Relaxed structures: Fm-3m LaBi(100) on F-43m ZnSe(110)

6 cells of LaBi(100) on 6 of ZnSe(110), with [011] along [1-1-1]; the film is strained by +4.3% and −1.7% in the plane and −0.1% along its normal. The learned potential PET-MAD placed the film on the substrate, for up to three pairs of terminations. DFT then relaxed up to 6 Å on each side of the interface, with the rest of the substrate held and the rest of the film rigid, and the same atoms of each slab alone.

The strained slab of Fm-3m LaBi(100) alone (24 Bi and 24 La atoms), relaxed in r2SCAN+rVV10:
48
Lattice="7.9828 5.6447 0 -7.9828 11.2894 0 0 0 23.04" pbc="T T F"
Bi -0.72 2.796 6.528
Bi 3.271 5.619 6.528
Bi -3.382 6.56 6.528
Bi 0.61 9.382 6.528
Bi -6.042 10.323 6.528
Bi -2.051 13.145 6.528
La 2.606 2.326 6.692
La 6.597 5.148 6.692
La -0.055 6.089 6.692
La 3.937 8.911 6.692
La -2.716 9.852 6.692
La 1.275 12.675 6.692
Bi 2.609 2.322 9.919
La -0.718 2.793 9.851
Bi 6.6 5.145 9.919
La 3.274 5.616 9.851
Bi -0.052 6.086 9.919
La -3.378 6.556 9.851
Bi 3.939 8.908 9.919
La 0.613 9.378 9.851
Bi -2.713 9.849 9.919
La -6.039 10.319 9.851
Bi 1.278 12.671 9.919
La -2.048 13.142 9.851
La 2.614 2.319 13.226
Bi -0.715 2.787 13.152
La 6.605 5.141 13.226
Bi 3.276 5.61 13.152
La -0.047 6.082 13.226
Bi -3.376 6.551 13.152
La 3.944 8.905 13.226
Bi 0.615 9.373 13.152
La -2.708 9.845 13.226
Bi -6.037 10.314 13.152
La 1.283 12.668 13.226
Bi -2.045 13.136 13.152
La -0.718 2.793 16.353
La 3.274 5.615 16.353
La -3.378 6.556 16.353
La 0.613 9.379 16.353
La -6.04 10.319 16.353
La -2.048 13.142 16.353
Bi 2.612 2.323 16.503
Bi 6.603 5.145 16.503
Bi -0.049 6.086 16.503
Bi 3.942 8.908 16.503
Bi -2.71 9.849 16.503
Bi 1.281 12.671 16.503
